Relaxed structures from a DFT study of interstitial F in amorphous In-Zn oxide (In:Zn = 1:3)

They can include metastable forms and reference structures, such as a clean host or a free molecule. Learned potentials proposed many of the starting structures, and made any amorphous part.

A periodic cell (FIn18O81Zn54, charge -1), relaxed in r2SCAN:
154
Lattice="12.4215 0 0 0 12.4215 0 0 0 12.4215" pbc="T T T"
In 9.273 1.056 0.061
Zn 7.309 4.15 0.113
O 3.201 7.292 0.165
Zn 1.268 7.667 0.203
Zn 4.763 11.14 0.25
O 10.393 6.565 0.294
O 0.908 9.816 0.492
O 10.297 11.724 0.533
O 5.921 0.353 0.636
O 1.723 4.498 0.606
Zn 10.53 4.538 0.606
In 3.771 5.165 0.562
Zn 1.028 2.524 0.67
O 0.193 0.667 0.805
O 5.421 9.255 0.805
In 4.458 1.805 0.96
In 1.904 12.061 1.447
O 7.682 7.051 1.537
O 11.762 3.378 1.634
O 8.75 4.272 1.574
O 8.14 10.687 1.554
O 2.557 1.683 1.699
O 5.031 3.641 1.701
O 0.497 6.964 1.839
Zn 11.047 7.493 1.812
Zn 6.184 5.85 1.982
In 4.006 8.298 2.026
O 8.694 1.199 2.071
In 7.13 8.985 2.096
O 3.757 11.255 2.081
Zn 7.192 12.337 2.109
Zn 11.605 1.349 2.304
Zn 10.021 10.965 2.302
In 0.648 4.961 2.433
O 4.335 6.249 2.441
Zn 0.57 9.401 2.453
O 11.034 9.308 2.59
Zn 8.784 5.877 2.769
Zn 8.438 2.933 2.936
O 2.308 8.663 3.147
O 1.12 11.198 3.255
O 10.384 6.578 3.437
Zn 5.051 3.037 3.489
O 2.351 4.262 3.478
O 10.763 12.335 3.492
Zn 2.188 2.291 3.589
O 5.594 8.645 3.592
Zn 4.436 12.27 3.603
O 7.122 5.701 3.828
O 8.251 8.866 3.841
O 0.368 1.723 3.9
O 6.404 11.996 3.854
O 6.875 2.522 4.043
Zn 3.798 5.535 4.138
Zn 2.641 10.352 4.146
O 3.909 1.593 4.18
Zn 9.35 0.749 4.381
O 12.334 4.697 4.475
In 10.145 8.532 4.484
Zn 0.101 12.286 4.5
O 9.614 2.735 4.599
Zn 5.956 10.239 4.748
Zn 11.579 2.942 4.799
Zn 1.657 7.788 4.81
Zn 6.757 4.269 5.039
In 7.135 7.53 5.003
O 4.795 4.191 5.087
O 12.158 8.033 5.132
O 4.173 10.997 5.128
Zn 11.294 6.162 5.185
Zn 6.587 0.966 5.253
Zn 1.662 4.534 5.38
O 2.61 6.32 5.584
O 9.147 7.036 5.901
O 1.964 9.447 5.875
O 8.39 0.455 6.038
Zn 3.979 2.621 5.997
O 10.303 10.008 5.968
O 7.059 9.639 6.247
O 2.149 2.988 6.33
O 0.266 11.855 6.347
In 12.359 9.769 6.388
O 5.778 6.924 6.475
O 11.238 2.461 6.746
In 9.15 2.764 6.746
O 5.379 1.473 6.772
O 7.324 3.828 6.807
Zn 3.484 10.247 6.765
In 8.697 10.877 6.924
O 11.718 5.844 7.074
Zn 3.79 7.085 7.064
Zn 11.568 0.645 7.367
Zn 6.282 5.372 7.668
Zn 1.05 5.981 7.817
In 9.573 6.403 7.825
Zn 11.644 4.004 7.904
O 4.464 8.967 7.864
F 4.239 5.319 7.97
In 6.475 8.429 7.989
Zn 1.714 2.55 8.143
Zn 4.356 0.552 8.268
In 6.554 2.383 8.306
O 9.771 4.351 8.307
O 3.177 11.471 8.322
O 10.204 11.861 8.26
O 0.27 9.826 8.449
O 2.3 7.178 8.473
Zn 1.261 11.702 8.507
O 7.571 6.702 8.571
O 0.539 1.084 8.679
O 8.577 2.044 8.695
O 0.893 4.27 8.81
O 7.888 9.942 8.796
O 3.421 2.118 9.005
O 6.096 4.124 9.348
O 6.042 0.596 9.37
O 10.391 7.472 9.38
Zn 0.968 8.342 9.434
Zn 4.015 10.042 9.468
Zn 11.251 10.681 9.455
Zn 9.297 0.486 9.597
Zn 4.273 3.709 9.904
Zn 9.116 8.784 9.939
Zn 6.866 11.27 9.856
O 5.432 7.433 10.105
In 9.391 3.563 10.248
Zn 6.611 5.845 10.363
In 3.383 7.099 10.387
O 2.564 9.123 10.386
Zn 12.36 1.147 10.63
O 0.325 11.595 10.564
Zn 2.964 1.347 10.798
O 10.457 1.656 10.799
O 3.193 5.036 10.801
O 5.362 10.478 10.767
In 1.04 4.561 10.925
Zn 11.124 6.531 10.88
O 0.68 6.905 10.862
O 10.429 9.88 10.959
O 11.234 4.503 11.116
O 8.342 5.252 11.119
O 8.19 12.139 11.054
Zn 6.39 1.261 11.239
O 1.331 2.416 11.151
Zn 1.9 10.634 11.318
O 4.638 2.303 11.399
Zn 6.017 8.707 11.444
O 7.973 8.681 11.556
O 7.906 2.51 11.658
O 3.027 12.109 11.905
Zn 8.854 10.488 12.082
Zn 8.536 6.91 12.216
Zn 11.774 10.835 12.189
O 5.85 5.44 12.384

A periodic cell (FIn18O81Zn54, charge -1), relaxed in HSE06:
154
Lattice="12.4215 0 0 0 12.4215 0 0 0 12.4215" pbc="T T T"
In 9.273 1.039 0.023
Zn 7.337 4.147 0.112
O 3.2 7.276 0.171
Zn 1.264 7.641 0.21
O 10.393 6.576 0.302
Zn 4.757 11.144 0.26
O 0.876 9.77 0.471
O 10.295 11.715 0.517
O 5.911 0.362 0.64
O 1.732 4.499 0.606
Zn 10.531 4.549 0.613
In 3.774 5.159 0.568
Zn 1.019 2.526 0.672
O 0.194 0.67 0.827
O 5.407 9.257 0.817
In 4.455 1.804 0.954
O 7.673 7.064 1.536
In 1.911 12.096 1.454
O 11.77 3.395 1.643
O 8.754 4.275 1.588
O 8.136 10.679 1.555
O 2.563 1.697 1.692
O 4.998 3.624 1.703
O 0.496 6.932 1.846
Zn 11.06 7.486 1.836
O 8.705 1.207 2.007
Zn 6.188 5.854 1.982
In 4.011 8.279 2.023
In 7.126 8.988 2.097
O 3.746 11.289 2.087
Zn 7.207 12.345 2.103
Zn 11.599 1.352 2.314
Zn 10.022 10.97 2.292
In 0.654 4.95 2.437
O 4.338 6.246 2.433
Zn 0.572 9.431 2.435
O 11.037 9.313 2.603
Zn 8.782 5.89 2.765
Zn 8.463 2.899 2.932
O 2.315 8.665 3.125
O 1.13 11.21 3.237
Zn 5.061 3.027 3.49
O 2.344 4.268 3.481
O 10.373 6.592 3.453
O 10.748 12.341 3.497
Zn 2.19 2.299 3.584
O 5.603 8.643 3.577
Zn 4.448 12.274 3.616
O 7.129 5.705 3.828
O 8.257 8.844 3.833
O 6.411 12.002 3.848
O 0.366 1.729 3.904
O 6.888 2.518 4.037
Zn 3.801 5.538 4.135
Zn 2.651 10.348 4.123
O 3.905 1.596 4.18
Zn 9.393 0.73 4.473
O 12.33 4.705 4.479
In 10.145 8.534 4.487
Zn 0.107 12.287 4.482
O 9.618 2.716 4.627
Zn 5.966 10.235 4.734
Zn 11.59 2.949 4.82
Zn 1.653 7.807 4.801
Zn 6.761 4.262 5.027
In 7.15 7.522 4.991
O 4.804 4.193 5.071
O 12.154 8.044 5.142
O 4.181 10.982 5.117
Zn 11.303 6.175 5.2
Zn 6.599 0.967 5.256
Zn 1.666 4.553 5.374
O 2.618 6.34 5.567
O 9.157 7.035 5.914
O 1.953 9.468 5.86
Zn 3.978 2.635 5.986
O 10.299 9.992 5.978
O 8.372 0.411 6.062
O 7.074 9.632 6.231
O 2.152 3.014 6.34
O 0.235 11.849 6.328
In 12.355 9.773 6.385
O 5.798 6.933 6.454
O 5.383 1.493 6.776
O 11.229 2.471 6.768
In 9.161 2.818 6.764
O 7.333 3.84 6.802
Zn 3.483 10.249 6.755
In 8.698 10.858 6.926
O 11.729 5.85 7.093
Zn 3.792 7.085 7.059
Zn 11.569 0.644 7.371
Zn 6.287 5.383 7.665
In 9.562 6.414 7.832
O 4.478 8.962 7.849
Zn 11.64 4.022 7.916
F 4.253 5.332 7.945
Zn 1.05 5.971 7.869
In 6.482 8.435 7.947
Zn 1.718 2.551 8.148
Zn 4.365 0.56 8.273
In 6.559 2.392 8.295
O 9.765 4.372 8.32
O 3.191 11.466 8.316
O 10.194 11.86 8.259
O 0.274 9.823 8.437
O 2.31 7.171 8.492
Zn 1.274 11.692 8.511
O 7.557 6.721 8.564
O 0.547 1.069 8.672
O 8.575 2.07 8.678
O 0.886 4.26 8.838
O 7.87 9.942 8.776
O 3.413 2.105 9.018
O 6.082 4.115 9.337
O 6.057 0.611 9.36
O 10.363 7.459 9.39
Zn 0.995 8.352 9.436
Zn 11.252 10.682 9.439
Zn 4.017 10.022 9.459
Zn 9.283 0.505 9.575
Zn 4.273 3.689 9.925
Zn 9.091 8.781 9.935
Zn 6.855 11.27 9.852
O 5.411 7.417 10.134
In 9.39 3.572 10.253
Zn 6.593 5.834 10.369
In 3.379 7.087 10.406
O 2.575 9.117 10.396
Zn 12.356 1.14 10.616
O 0.325 11.584 10.561
Zn 2.948 1.343 10.809
O 10.451 1.66 10.783
O 3.192 5.03 10.81
O 5.357 10.479 10.763
In 1.042 4.555 10.942
Zn 11.125 6.527 10.886
O 0.681 6.887 10.859
O 10.41 9.883 10.931
O 8.188 12.139 11.038
O 11.227 4.498 11.123
O 8.338 5.256 11.114
Zn 6.389 1.266 11.237
O 1.315 2.413 11.158
Zn 1.89 10.615 11.345
O 4.629 2.285 11.402
Zn 6.007 8.712 11.447
O 7.919 2.512 11.634
O 7.963 8.682 11.556
O 3.009 12.099 11.918
Zn 8.847 10.487 12.076
Zn 8.539 6.916 12.223
Zn 11.755 10.803 12.165
O 5.851 5.413 12.401
